Relaxed point defects in CuGaTeS (Cc)

Each is one defect in a periodic cell, named by the atoms that it adds and removes. Nearby atoms may have rearranged, and its site needn't be the most stable one. Unless it was free, the lattice is the bulk crystal's, which may come from another functional.

One S vacancy (Cu12Ga12S11Te12, charge -2), loosely relaxed in r2SCAN+rVV10:
47
Lattice="-3.9003 -7.9851 5.6005 3.9003 -7.9851 -5.6005 8.0756 -3.9926 5.5893" pbc="T T T"
Te 4.046 -8.724 -4.251
Ga 6.22 -8.791 -2.788
S 2.198 -10.964 -1.513
Te 6.114 -10.991 -1.389
Te 2.098 -7.045 -1.347
Cu 0.148 -14.439 -0.141
Ga 0.431 -11.964 0.012
Ga 8.327 -10.992 0.032
Cu 3.931 -10.775 -0.028
Ga 4.254 -7.205 0.031
Ga 0.383 -3.012 -0.015
Cu -0.028 -6.877 0.059
Te 0.223 -9.258 1.242
S 8.14 -12.93 1.347
S 0.274 -4.96 1.329
Te 3.973 -12.919 1.443
Te 4.172 -4.947 1.394
S 4.268 -9.027 1.454
Te 8.473 -8.921 1.524
Cu 9.953 -13.132 2.742
Ga 2.295 -8.858 2.736
Ga -1.534 -4.789 2.744
Cu 6 -17.119 2.803
Ga -0.77 -12.873 2.835
Ga 6.283 -12.862 2.794
Cu 6.168 -9.161 2.756
Cu 2.03 -5.174 2.79
Ga 6.377 -4.812 2.786
Cu 1.713 -13.144 2.916
Te -1.704 -7.057 4.041
Te 6.21 -14.991 4.217
S 6.275 -10.97 4.183
S -1.705 -10.94 4.226
S 2.245 -6.982 4.177
Te 6.221 -6.998 4.19
S 2.234 -14.967 4.267
Te 2.214 -10.977 4.255
Cu 4.068 -14.838 5.629
Ga 4.44 -11.085 5.597
Cu 0.043 -10.706 5.634
Ga 0.389 -7.088 5.589
Cu 4.063 -6.75 5.556
S 4.321 -12.968 6.971
S 0.292 -8.933 7.024
Te 4.269 -8.898 6.994
Cu 6.188 -13.252 8.283
S 2.39 -10.935 9.791

One S vacancy (Cu12Ga12S11Te12, charge -1, atomic moments summing to 0.8 μB), loosely relaxed in r2SCAN+rVV10:
47
Lattice="-3.9003 -7.9851 5.6005 3.9003 -7.9851 -5.6005 8.0756 -3.9926 5.5893" pbc="T T T"
Te 4.086 -8.763 -4.227
Ga 6.263 -8.806 -2.772
Ga 2.82 -4.976 -2.836
S 2.231 -10.979 -1.493
Te 6.149 -11.011 -1.39
Te 2.109 -7.078 -1.312
Ga 8.364 -11.029 0.024
Cu 3.983 -10.807 -0.015
Ga 4.336 -7.152 0.027
Ga 0.383 -3.06 -0.035
Ga 0.523 -11.678 0.088
Cu 0.295 -14.173 0.347
Te 0.191 -9.159 1.296
S 8.182 -12.951 1.367
Te 4.037 -12.95 1.446
S 4.272 -9.017 1.416
S 0.266 -4.974 1.36
Te 4.196 -4.927 1.423
Te 8.384 -8.911 1.493
Cu 1.389 -13.042 2.389
Ga 2.328 -8.865 2.741
Ga -1.576 -4.84 2.749
Cu 6.025 -17.177 2.815
Cu 10.008 -13.145 2.759
Ga 6.337 -12.886 2.813
Cu 6.112 -9.179 2.776
Cu 2.04 -5.199 2.79
Ga 6.415 -4.78 2.82
Te 2.158 -11.067 4.129
Te 6.277 -15.05 4.238
S 2.226 -14.894 4.156
S -1.684 -10.995 4.198
S 6.264 -10.989 4.179
Te -1.797 -7.037 4.161
S 2.255 -7.004 4.176
Te 6.224 -7.002 4.186
S 6.368 -18.911 4.278
Cu 4.062 -14.82 5.541
Ga 4.383 -11.14 5.541
Cu 8.025 -10.836 5.634
Cu 0.069 -10.727 5.614
Ga 0.402 -7.119 5.586
Cu 4.073 -6.76 5.565
S 4.323 -12.988 6.956
S 0.324 -8.966 7.019
Te 4.245 -8.943 6.951
Cu 6.149 -13.235 8.344

One Te vacancy (Cu12Ga12S12Te11, charge +2), loosely relaxed in r2SCAN+rVV10:
47
Lattice="-3.9003 -7.9851 5.6005 3.9003 -7.9851 -5.6005 8.0756 -3.9926 5.5893" pbc="T T T"
Te 4.045 -8.851 -4.129
Ga 6.318 -8.909 -2.844
Te 6.173 -11.068 -1.441
S 2.25 -11.038 -1.436
Ga 0.378 -11.101 -0.112
Cu 4.049 -10.81 -0.071
Cu 0.022 -14.706 0.002
Ga 8.368 -11.12 -0.038
Ga 0.27 -3.074 0.053
Ga 5.114 -7.162 0.397
Te 4.148 -12.938 1.347
S 4.244 -9.042 1.336
Te 0.274 -8.916 1.325
S 0.217 -12.901 1.369
S 8.186 -12.93 1.417
S 0.285 -4.986 1.383
Te 4.193 -4.983 1.384
Te 8.129 -8.975 1.462
Ga -1.648 -12.046 2.383
Cu 9.957 -13.568 2.552
Cu 2.016 -13.103 2.724
Cu 6.035 -17.169 2.801
Ga 6.314 -12.855 2.79
Cu -1.859 -9.377 2.752
Cu 5.942 -9.17 2.833
Ga 2.437 -8.821 2.824
Cu 2.063 -5.267 2.777
Ga -1.584 -4.943 2.784
Ga 6.393 -4.815 2.834
S 2.285 -14.947 4.014
Te 6.162 -15.018 4.214
Te 2.259 -11.035 4.179
S 6.239 -10.98 4.164
Te -1.771 -7.135 4.172
S 2.31 -6.986 4.22
Te 6.185 -7.015 4.213
S -1.668 -10.997 4.379
Cu 3.919 -14.815 5.618
Ga 4.426 -11.128 5.622
Cu 0.209 -10.779 5.625
Ga 0.434 -7.156 5.58
Cu 4.079 -6.75 5.645
Cu 7.731 -10.745 5.774
S 4.332 -13.017 7.007
S 0.372 -9 6.99
Te 4.269 -8.935 7.012
S 2.413 -10.944 9.805

One Te vacancy (Cu12Ga12S12Te11, charge -2), relaxed in r2SCAN+rVV10:
47
Lattice="-3.9003 -7.9851 5.6005 3.9003 -7.9851 -5.6005 8.0756 -3.9926 5.5893" pbc="T T T"
Te 4.087 -8.797 -4.135
Ga 6.355 -8.749 -2.768
Ga 2.41 -5.331 -2.332
S 2.255 -10.967 -1.373
Te 6.162 -11 -1.441
Ga 3.7 -7.463 -0.587
Ga 0.371 -11.144 0.022
Ga 8.345 -10.995 -0.005
Cu 4.065 -10.707 0.024
Ga 0.387 -2.962 -0.022
Te 4.136 -5.09 1.189
S 0.25 -12.941 1.386
Te 4.208 -12.898 1.396
S 8.258 -12.907 1.401
Te 0.306 -8.894 1.362
S 0.3 -4.888 1.374
S 4.332 -9.003 1.493
Te 8.293 -8.909 1.471
Cu 10.025 -13.426 2.652
Cu -1.905 -9.184 2.743
Cu 2.14 -5.187 2.749
Ga 6.25 -4.872 2.667
Cu 6.051 -17.168 2.794
Cu 2.044 -13.203 2.76
Ga 6.4 -12.851 2.799
Cu 6.149 -9.209 2.808
Ga 2.524 -8.884 2.806
Ga -1.557 -4.824 2.789
S 2.261 -14.953 4.199
Te 6.224 -15.012 4.224
Te 2.206 -11.035 4.229
S 6.309 -10.99 4.212
S -1.713 -10.905 4.207
Te -1.726 -7.019 4.168
S 2.326 -6.97 4.186
Te 6.247 -7.005 4.179
Cu 8.088 -18.684 5.531
Cu 4.03 -14.769 5.613
Ga 4.417 -11.114 5.59
Cu 0.043 -10.775 5.648
Ga 0.481 -7.098 5.592
Cu 4.128 -6.722 5.588
Cu 7.862 -10.708 5.783
S 4.329 -12.955 6.994
S 0.367 -8.961 6.98
Te 4.293 -8.904 6.993
S 2.376 -11.006 9.741

One Te vacancy (Cu12Ga12S12Te11, charge +1, atomic moments summing to 0.7 μB), loosely relaxed in r2SCAN+rVV10:
47
Lattice="-3.9003 -7.9851 5.6005 3.9003 -7.9851 -5.6005 8.0756 -3.9926 5.5893" pbc="T T T"
Te 4.036 -8.836 -4.121
Ga 6.313 -8.875 -2.835
Te 6.16 -11.081 -1.49
S 2.246 -11.033 -1.445
Ga 0.404 -11.132 -0.075
Cu 4.057 -10.832 -0.086
Cu 0.024 -14.727 -0.023
Ga 8.32 -11.131 -0.041
Ga 0.312 -3.05 0.061
Ga 5.318 -7.229 0.558
S 4.209 -9.084 1.339
Te 0.307 -8.884 1.292
S 8.171 -12.957 1.409
S 0.228 -12.939 1.354
Te 4.155 -12.941 1.36
S 0.266 -4.984 1.381
Te 4.195 -5.018 1.353
Te 8.122 -9.049 1.485
Cu 9.95 -13.565 2.543
Cu 2.004 -13.112 2.722
Cu -1.841 -9.342 2.738
Cu 2.069 -5.283 2.75
Cu 6.042 -17.162 2.835
Ga 6.313 -12.873 2.801
Cu 5.926 -9.171 2.829
Ga 2.432 -8.825 2.813
Ga -1.589 -4.943 2.787
Ga 6.36 -4.813 2.828
S 2.271 -14.946 4.024
Te 2.22 -11.029 4.177
S 6.215 -10.985 4.164
Te -1.759 -7.135 4.168
S 2.311 -6.99 4.216
Te 6.209 -7.017 4.219
Te 6.167 -15.017 4.252
S -1.671 -11.007 4.413
Ga 4.392 -11.13 5.613
Ga 0.442 -7.154 5.592
Cu 4.092 -6.778 5.631
Cu 3.917 -14.848 5.659
Cu 0.179 -10.753 5.654
Cu 7.722 -10.721 5.75
S 4.318 -12.997 7.011
S 0.385 -8.984 7.018
Te 4.26 -8.946 7.02
Ga 6.419 -15.757 7.76
S 2.39 -10.959 9.817

One Cu vacancy (Cu11Ga12S12Te12, charge -1), loosely relaxed in r2SCAN+rVV10:
47
Lattice="-3.9003 -7.9851 5.6005 3.9003 -7.9851 -5.6005 8.0756 -3.9926 5.5893" pbc="T T T"
Te 4.105 -8.857 -4.294
Cu 2.01 -9.205 -2.851
Ga 6.255 -8.864 -2.849
Ga 2.339 -4.816 -2.825
S 2.197 -10.965 -1.406
Te 6.133 -11.031 -1.412
Te 2.143 -7.028 -1.438
Ga 8.38 -11.124 -0.055
Ga 0.36 -11.122 0.04
Cu 3.993 -10.778 -0.013
Ga 4.338 -7.134 -0.031
Cu 0.025 -6.772 -0.019
Ga 0.338 -3.117 0.045
S 0.258 -12.961 1.406
S 8.251 -12.976 1.373
Te 4.196 -12.937 1.399
S 4.242 -8.989 1.382
Te 0.174 -8.905 1.422
Te 8.187 -8.943 1.378
S 0.249 -5.005 1.403
Te 4.176 -4.956 1.378
Cu 6.038 -17.229 2.792
Cu 2.039 -13.193 2.79
Ga 6.405 -12.852 2.782
Cu 6.044 -9.224 2.771
Ga 2.396 -8.844 2.793
Cu 2.046 -5.215 2.796
Ga -1.585 -4.894 2.846
Ga 6.369 -4.85 2.792
Cu -1.953 -9.127 2.86
S 2.295 -14.989 4.182
Te 6.245 -15.033 4.186
S -1.721 -10.973 4.21
Te 2.248 -11.03 4.198
S 6.292 -10.992 4.19
Te 6.229 -7.063 4.171
S 2.292 -6.995 4.202
Te -1.852 -6.996 4.313
Cu 4.1 -14.758 5.574
Ga 4.447 -11.114 5.608
Cu 0.097 -10.76 5.578
Ga 0.407 -7.139 5.565
Cu 4.105 -6.776 5.576
S 4.339 -12.981 6.995
S 0.349 -8.987 6.993
Te 4.289 -8.928 7.002
S 2.409 -11.017 9.775

One Ga vacancy (Cu12Ga11S12Te12, charge -3), loosely relaxed in r2SCAN+rVV10:
47
Lattice="-3.9003 -7.9851 5.6005 3.9003 -7.9851 -5.6005 8.0756 -3.9926 5.5893" pbc="T T T"
Te 4.053 -8.893 -4.182
Ga 6.26 -8.822 -2.803
Cu 1.902 -9.078 -2.718
Te 2.174 -6.832 -1.561
Te 6.132 -11.041 -1.427
S 2.214 -10.946 -1.442
Ga 4.198 -7.19 -0.079
Cu 0.114 -6.796 -0.074
Cu 0.035 -14.716 -0.043
Ga 0.418 -11.22 0.04
Cu 4.002 -10.767 -0.02
Ga 0.461 -3.048 -0.027
Ga 8.303 -10.99 0.06
S 0.233 -12.973 1.368
S 8.225 -12.964 1.368
Te 4.172 -12.921 1.42
S 4.249 -9.009 1.423
Te 0.191 -8.948 1.364
S 0.258 -4.975 1.354
Te 4.187 -4.96 1.364
Te 8.342 -8.954 1.537
Cu 6.113 -9.216 2.726
Cu 6.052 -17.169 2.821
Cu 1.975 -13.239 2.765
Ga 6.405 -12.852 2.799
Cu -1.952 -9.27 2.802
Ga 2.37 -8.877 2.771
Cu 2.05 -5.223 2.761
Ga 6.344 -4.872 2.797
Ga -1.55 -4.826 2.789
Te -1.737 -7.038 4.147
S 2.281 -14.991 4.231
Te 6.232 -15.011 4.237
S -1.707 -11.002 4.204
Te 2.202 -11.043 4.207
S 6.291 -10.983 4.199
S 2.29 -7.001 4.189
Te 6.247 -7.049 4.206
Ga 4.427 -11.137 5.586
Cu 0.022 -10.704 5.599
Ga 0.43 -7.109 5.595
Cu 4.101 -6.766 5.572
Cu 4.06 -14.875 5.671
S 4.318 -12.99 6.998
S 0.351 -8.953 7.022
Te 4.285 -8.935 6.996
S 2.367 -10.995 9.794

One Ga vacancy (Cu12Ga11S12Te12, charge -2, atomic moments summing to 0.8 μB), loosely relaxed in r2SCAN+rVV10:
47
Lattice="-3.9003 -7.9851 5.6005 3.9003 -7.9851 -5.6005 8.0756 -3.9926 5.5893" pbc="T T T"
Te 4.056 -8.896 -4.188
Ga 6.268 -8.829 -2.813
Te 2.092 -6.876 -1.532
Te 6.133 -11.032 -1.422
S 2.219 -10.947 -1.435
Ga 4.218 -7.125 -0.091
Cu 0.034 -14.713 -0.028
Ga 0.416 -11.224 0.036
Cu 4.004 -10.772 -0.014
Cu 0.052 -6.799 -0.042
Ga 0.458 -3.062 -0.031
Ga 8.307 -10.998 0.053
S 0.228 -12.972 1.383
S 8.222 -12.968 1.37
Te 4.171 -12.917 1.42
S 4.246 -8.978 1.38
Te 0.209 -8.946 1.367
S 0.255 -4.976 1.365
Te 4.183 -4.94 1.376
Te 8.373 -8.955 1.545
Cu 6.119 -9.205 2.685
Cu 6.05 -17.173 2.823
Cu 1.978 -13.238 2.766
Cu 9.982 -13.102 2.846
Ga 6.395 -12.857 2.796
Cu -1.932 -9.277 2.81
Ga 2.396 -8.867 2.776
Cu 2.045 -5.215 2.775
Ga 6.36 -4.873 2.808
Ga -1.566 -4.831 2.784
S 2.289 -14.99 4.224
Te 6.234 -15.019 4.238
S -1.689 -11.024 4.205
Te 2.201 -11.044 4.2
S 6.268 -10.971 4.179
Te 6.251 -7.057 4.204
Te -1.742 -7.041 4.151
S 2.294 -6.996 4.188
Ga 4.419 -11.132 5.585
Cu 0.028 -10.709 5.604
Ga 0.435 -7.108 5.593
Cu 4.104 -6.77 5.572
Cu 4.061 -14.864 5.665
S 4.331 -12.997 7.005
S 0.357 -8.952 7.019
Te 4.279 -8.932 6.999
S 2.374 -10.994 9.798

One interstitial S atom (Cu12Ga12S13Te12, charge -2), loosely relaxed in r2SCAN+rVV10:
49
Lattice="-3.9003 -7.9851 5.6005 3.9003 -7.9851 -5.6005 8.0756 -3.9926 5.5893" pbc="T T T"
Te 4.577 -8.443 -4.671
Ga 6.323 -8.791 -2.872
Ga 2.209 -4.917 -2.648
Te 2.328 -7.329 -1.686
Te 6.006 -11.033 -1.465
S 1.896 -11.069 -0.988
Ga 8.221 -11.108 -0.05
Ga 4.319 -7.139 -0.026
Cu 3.865 -10.707 0.052
Ga 0.365 -3.155 0.155
Ga 0.157 -10.992 0.301
S 0.647 -5.399 0.901
S 8.124 -12.987 1.369
Te 4.132 -12.94 1.393
S 4.236 -8.953 1.443
Te 8.15 -8.948 1.425
Te 4.223 -4.935 1.386
S 0.147 -12.878 1.575
Te 0.104 -8.804 1.557
S -0.508 -2.837 2.224
Ga -1.049 -4.999 2.462
Cu 2.05 -5.31 2.725
Cu 6.189 -17.148 2.799
Cu 9.667 -13.65 2.834
Cu 2.031 -13.227 2.831
Ga 6.302 -12.893 2.795
Cu 6.028 -9.175 2.826
Ga 2.376 -8.827 2.818
Ga 6.414 -4.863 2.799
Cu -2.014 -9.114 2.958
S 6.257 -11.021 4.142
S -1.723 -10.974 4.241
Te 2.25 -11.033 4.199
S 2.284 -6.994 4.238
Te 6.262 -7.013 4.223
Te -1.761 -6.847 4.163
S 2.327 -14.979 4.253
Te 6.172 -15.02 4.258
Cu 8.235 -11.162 5.199
Cu 7.988 -18.253 5.419
Ga 4.439 -11.063 5.621
Cu 0.114 -10.737 5.589
Ga 0.394 -7.155 5.607
Cu 4.097 -6.824 5.601
Cu 4.083 -14.737 5.66
S 4.364 -12.946 7.017
S 0.472 -8.985 7.026
Te 4.45 -8.935 7.037
S 2.331 -10.966 9.783

One interstitial S atom (Cu12Ga12S13Te12, charge -1, atomic moments summing to 0.7 μB), loosely relaxed in r2SCAN+rVV10:
49
Lattice="-3.9003 -7.9851 5.6005 3.9003 -7.9851 -5.6005 8.0756 -3.9926 5.5893" pbc="T T T"
Te 4.604 -8.429 -4.653
Ga 6.39 -8.759 -2.851
Ga 2.23 -4.907 -2.692
Te 2.278 -7.253 -1.585
Te 6.029 -11.009 -1.485
S 1.967 -11.04 -1.116
Ga 8.226 -11.102 -0.054
Cu 3.907 -10.735 0.006
Ga 4.347 -7.153 -0.006
Ga 0.291 -3.41 0.068
Ga 0.208 -11.087 0.218
S 0.444 -5.453 1.135
S 8.122 -12.982 1.341
Te 4.142 -12.936 1.379
S 4.229 -8.991 1.419
Te 8.154 -8.946 1.414
Te 4.201 -4.951 1.39
Te 0.115 -8.934 1.543
S 0.194 -12.914 1.562
S -0.429 -2.609 2.056
Cu 2.053 -5.279 2.745
Ga -1.283 -4.727 2.667
Cu 6.184 -17.153 2.806
Cu 9.747 -13.466 2.797
Cu 2.065 -13.204 2.846
Ga 6.315 -12.885 2.785
Cu 6.021 -9.215 2.794
Ga 2.385 -8.86 2.818
Ga 6.405 -4.864 2.792
Cu -2 -9.167 2.957
Te 6.188 -15.026 4.244
Te 2.254 -11.032 4.237
S 6.269 -11.025 4.15
S 2.288 -7.002 4.209
Te 6.217 -7.049 4.181
Te -1.746 -6.886 4.166
S 2.341 -14.963 4.263
S -1.758 -11.019 4.283
Cu 8.189 -11.147 5.317
Cu 7.987 -18.282 5.408
Ga 4.47 -11.088 5.634
Cu 0.093 -10.753 5.61
Ga 0.433 -7.148 5.601
Cu 4.081 -6.815 5.585
Cu 4.103 -14.733 5.662
S 4.371 -12.957 7.035
S 0.491 -8.984 7.013
Te 4.412 -8.915 7.028
S 2.325 -10.973 9.777

One interstitial Te atom (Cu12Ga12S12Te13, charge -2), loosely relaxed in r2SCAN+rVV10:
49
Lattice="-3.9003 -7.9851 5.6005 3.9003 -7.9851 -5.6005 8.0756 -3.9926 5.5893" pbc="T T T"
Te 4.026 -9.16 -4.177
Ga 6.2 -8.848 -2.764
Ga 2.321 -4.859 -2.772
Te 2.319 -7.219 -1.7
Te 6.131 -10.979 -1.316
S 2.087 -10.944 -1.249
Ga 0.583 -3.144 -0.195
Cu 3.941 -10.619 0.037
Ga 4.297 -7.043 -0.006
Ga 0.263 -11.084 0.062
Ga 8.325 -11.076 0.056
Cu -0.066 -14.888 0.156
S 1.087 -5.117 0.733
Te 4.127 -12.995 1.258
S 8.15 -13 1.347
Te 0.187 -8.833 1.32
S 0.197 -12.996 1.366
S 4.253 -8.895 1.421
Te 8.184 -8.877 1.421
Te 4.191 -4.903 1.472
Cu 9.89 -13.532 2.646
Cu 2.029 -13.24 2.692
Ga 6.26 -12.896 2.701
Cu 6.046 -9.177 2.783
Ga 2.355 -8.871 2.751
Ga 6.409 -4.893 2.774
Cu 1.724 -5.166 2.93
Cu 5.81 -17.257 3.047
Ga -0.564 -4.924 3.654
S 6.23 -11.049 4.045
S -1.513 -10.872 4
Te 2.235 -11.096 4.078
S 2.201 -7.027 4.128
Te 6.145 -15.003 4.228
S 2.264 -14.945 4.189
Te 6.266 -7.041 4.215
Te -1.88 -7.217 4.379
Cu 8.214 -10.922 5.182
Cu 3.995 -6.743 5.482
Cu 4.03 -14.693 5.604
Ga 4.407 -10.962 5.61
Cu 0.173 -10.792 5.561
Ga 0.368 -7.323 5.596
Te 6.501 -9.24 6.822
S 4.332 -12.887 6.944
Te 3.722 -8.838 6.97
S 0.263 -9.09 7.098
Cu 6.134 -13.081 8.267
S 2.372 -11.059 9.888

One interstitial Te atom (Cu12Ga12S12Te13, charge -1, atomic moments summing to 0.7 μB), loosely relaxed in r2SCAN+rVV10:
49
Lattice="-3.9003 -7.9851 5.6005 3.9003 -7.9851 -5.6005 8.0756 -3.9926 5.5893" pbc="T T T"
Te 4.05 -9.122 -4.21
Ga 6.192 -8.841 -2.762
Ga 2.318 -4.859 -2.813
Te 2.309 -7.203 -1.698
S 2.143 -10.967 -1.262
Te 6.105 -10.98 -1.311
Ga 0.583 -3.124 -0.204
Ga 4.281 -7.06 0.005
Ga 0.296 -11.106 0.053
Ga 8.328 -11.114 0.054
Cu 3.952 -10.641 0.07
S 1.088 -5.1 0.735
Te 4.135 -12.991 1.331
Te 0.192 -8.846 1.308
S 0.211 -13.011 1.353
S 8.177 -13.027 1.355
S 4.242 -8.9 1.44
Te 8.173 -8.896 1.399
Te 4.169 -4.905 1.478
Cu 9.942 -13.505 2.66
Cu 2.01 -13.252 2.722
Ga 6.305 -12.895 2.725
Cu 6.047 -9.18 2.784
Ga 2.342 -8.855 2.76
Ga 6.4 -4.894 2.767
Cu 1.759 -5.129 2.905
Cu 5.806 -17.243 3.043
Ga -0.632 -4.942 3.587
S -1.527 -10.877 3.982
Te 2.202 -11.093 4.075
S 6.228 -11.041 4.06
S 2.171 -7.003 4.148
S 2.259 -14.954 4.216
Te 6.169 -15.008 4.23
Te 6.264 -7.034 4.205
Te -1.84 -7.188 4.393
Cu 8.22 -10.934 5.192
Cu 3.979 -6.76 5.491
Cu 4.046 -14.696 5.606
Ga 4.367 -10.999 5.581
Cu 0.144 -10.792 5.559
Cu 7.998 -18.867 5.699
Ga 0.389 -7.299 5.665
Te 6.508 -9.202 6.798
S 4.328 -12.891 6.947
Te 3.719 -8.866 6.962
S 0.255 -9.098 7.102
Cu 6.141 -13.059 8.274
S 2.354 -11.058 9.866

One interstitial Ga atom (Cu12Ga13S12Te12, charge +3), loosely relaxed in r2SCAN+rVV10:
49
Lattice="-3.9003 -7.9851 5.6005 3.9003 -7.9851 -5.6005 8.0756 -3.9926 5.5893" pbc="T T T"
Te 4.167 -8.887 -4.27
Ga 2.341 -4.903 -2.857
Cu 2.035 -9.183 -2.784
Ga 6.358 -8.837 -2.741
Te 6.1 -11.039 -1.415
Te 2.168 -7.066 -1.411
S 2.215 -11.014 -1.34
Ga 0.547 -3.147 -0.064
Ga 0.328 -11.078 0.037
Ga 8.3 -11.033 -0.049
Cu 4.006 -10.757 0.018
Ga 4.382 -7.145 0.005
Cu 0.04 -6.764 -0.008
S 0.287 -12.967 1.373
Te 4.154 -12.923 1.392
S 8.172 -12.913 1.37
S 4.262 -8.988 1.406
Te 0.197 -8.901 1.406
Te 8.173 -8.89 1.4
S 0.244 -4.985 1.373
Te 4.145 -4.951 1.382
Cu 6.039 -9.327 2.747
Ga 6.344 -4.787 2.744
Cu 5.981 -17.17 2.844
Cu 2.036 -13.209 2.795
Ga 6.306 -12.878 2.831
Ga 2.4 -8.881 2.782
Cu 2.015 -5.188 2.772
Ga -1.529 -4.969 2.941
S -1.579 -11.014 4.133
Te 6.309 -7.089 4.097
S 2.23 -6.994 4.141
S 2.31 -14.953 4.205
Te 6.208 -15.034 4.225
Te 2.244 -11.043 4.194
S 6.32 -11.01 4.205
Te -1.752 -7.144 4.229
Cu 8.09 -18.682 5.529
Ga 4.453 -11.166 5.532
Cu 3.957 -6.788 5.511
Cu 4.082 -14.711 5.605
Cu 0.143 -10.772 5.604
Ga 0.457 -7.134 5.631
Ga 6.019 -6.843 6.761
S 4.331 -12.951 7.012
S 0.355 -9.001 6.995
Te 4.262 -8.975 7.045
Cu 6.135 -13.251 8.346
S 2.379 -10.975 9.794

One interstitial Ga atom (Cu12Ga13S12Te12, charge +1), loosely relaxed in r2SCAN+rVV10:
49
Lattice="-3.9003 -7.9851 5.6005 3.9003 -7.9851 -5.6005 8.0756 -3.9926 5.5893" pbc="T T T"
Te 3.973 -8.837 -4.2
Ga 2.321 -4.866 -2.873
Ga 6.228 -8.732 -2.811
S 2.183 -11.006 -1.425
Te 2.109 -7.02 -1.415
Te 6.149 -10.982 -1.312
Ga 4.3 -7.222 -0.059
Ga 0.353 -11.118 -0.012
Ga 8.408 -11.137 0.024
Cu 3.928 -10.808 -0.01
Ga 0.331 -3.104 -0.006
S 0.277 -12.975 1.365
S 8.232 -13 1.379
Te 4.182 -12.941 1.39
S 4.249 -9.032 1.371
Te 0.219 -8.936 1.368
Te 8.176 -8.939 1.364
S 0.162 -5.097 1.416
Te 4.341 -5.082 1.419
Ga 2.335 -3.243 1.506
Cu 6.045 -9.236 2.748
Cu 6.037 -17.198 2.78
Cu 2.043 -13.214 2.771
Cu 9.982 -13.203 2.813
Ga 6.386 -12.86 2.784
Ga 2.402 -8.877 2.768
Cu 2.023 -5.317 2.819
Ga -1.65 -4.915 2.834
Ga 6.527 -4.89 2.847
S -1.693 -11.002 4.087
Te 6.226 -15.039 4.178
S 2.286 -14.936 4.22
Te 2.262 -11.057 4.16
S 6.272 -10.993 4.162
Te -1.77 -7.101 4.201
Te 6.235 -7.091 4.183
S 2.323 -7.048 4.212
Cu 8.073 -18.708 5.546
Cu 0.171 -10.68 5.508
Cu 4.106 -14.758 5.571
Ga 4.449 -11.108 5.587
Cu 8.045 -10.805 5.552
Ga 0.442 -7.107 5.568
Cu 4.122 -6.787 5.588
S 4.381 -12.986 6.955
S 0.352 -8.923 7.014
Te 4.261 -8.943 6.99
Cu 6.167 -13.215 8.325
S 2.396 -10.988 9.764

One interstitial Ga atom (Cu12Ga13S12Te12, charge +2, atomic moments summing to 0.8 μB), loosely relaxed in r2SCAN+rVV10:
49
Lattice="-3.9003 -7.9851 5.6005 3.9003 -7.9851 -5.6005 8.0756 -3.9926 5.5893" pbc="T T T"
Te 4.174 -8.852 -4.255
Ga 6.348 -8.839 -2.758
Ga 2.328 -4.878 -2.842
Cu 2.039 -9.137 -2.74
Te 6.105 -11.037 -1.417
Te 2.167 -7.021 -1.381
S 2.227 -10.993 -1.312
Ga 8.308 -11.058 -0.054
Ga 0.346 -11.09 0.042
Cu 4.024 -10.751 0.04
Ga 4.384 -7.119 0.01
Cu 0.019 -6.772 -0.018
Ga 0.496 -3.138 -0.037
S 0.275 -12.972 1.385
Te 4.17 -12.927 1.4
S 8.176 -12.926 1.365
S 4.256 -8.97 1.405
Te 0.194 -8.904 1.401
Te 8.172 -8.922 1.393
S 0.286 -5.014 1.37
Te 4.162 -4.925 1.385
Cu 6.034 -9.325 2.742
Ga 6.365 -4.796 2.74
Cu 5.975 -17.189 2.835
Cu 2.042 -13.214 2.786
Ga 6.328 -12.886 2.825
Ga 2.396 -8.868 2.784
Cu 2.043 -5.207 2.783
Ga -1.539 -4.914 2.876
S -1.624 -10.989 4.143
Te 6.286 -7.081 4.073
S 2.31 -14.96 4.201
Te 6.232 -15.048 4.214
Te 2.227 -11.048 4.173
S 6.301 -11.018 4.196
Te -1.748 -7.092 4.205
S 2.24 -6.998 4.163
Cu 8.094 -18.674 5.528
Ga 4.428 -11.192 5.527
Cu 3.993 -6.842 5.527
Cu 4.092 -14.752 5.589
Cu 0.124 -10.759 5.583
Ga 0.441 -7.131 5.627
Ga 6.046 -6.848 6.814
S 4.334 -12.987 6.991
S 0.346 -9 6.989
Te 4.222 -9.045 7.026
Cu 6.133 -13.218 8.353
S 2.385 -10.988 9.797

S in place of one Cu atom (Cu11Ga12S13Te12, charge +1), loosely relaxed in r2SCAN+rVV10:
48
Lattice="-3.9003 -7.9851 5.6005 3.9003 -7.9851 -5.6005 8.0756 -3.9926 5.5893" pbc="T T T"
Te 4.109 -8.941 -4.297
Ga 6.227 -8.92 -2.816
Ga 2.298 -4.895 -2.75
Te 6.131 -11.075 -1.394
S 2.223 -10.929 -1.394
Te 2.141 -7.113 -1.444
S 0.088 -13.828 -0.069
Ga 8.381 -11.203 -0.083
Ga 0.348 -10.884 -0.045
Cu 4.01 -10.766 -0.016
Ga 4.32 -7.187 -0.018
Ga 0.294 -3.178 0.055
S 8.252 -13.033 1.343
Te 8.252 -9.005 1.333
Te 4.102 -5.014 1.349
Te 4.195 -12.916 1.401
S 4.243 -9.021 1.405
S 0.202 -5.03 1.444
Te 0.141 -8.755 1.488
S 0.525 -12.617 1.593
Cu 10.069 -13.238 2.694
Cu 6.085 -9.256 2.733
Ga 6.314 -5 2.69
Cu 5.995 -17.261 2.753
Ga 6.427 -12.873 2.759
Ga 2.408 -8.856 2.819
Cu 2.014 -5.233 2.809
Ga -1.666 -4.817 2.818
Cu 2.231 -13.205 2.977
Te 6.237 -15.052 4.148
S 2.298 -15.063 4.225
S -1.731 -11.026 4.23
S 6.305 -11.021 4.156
Te 6.207 -7.13 4.16
S 2.239 -7.004 4.218
Te 2.248 -11.005 4.275
Te -1.86 -7.056 4.283
Cu 8.095 -10.706 5.531
Cu 4.074 -6.822 5.548
Cu 4.137 -14.818 5.559
Ga 4.496 -11.133 5.608
Cu 0.064 -10.792 5.606
Ga 0.458 -7.152 5.694
S 4.322 -13.027 6.953
S 0.302 -9.023 7.011
Te 4.246 -8.956 7
Cu 6.069 -13.265 8.4
S 2.294 -11.137 9.597
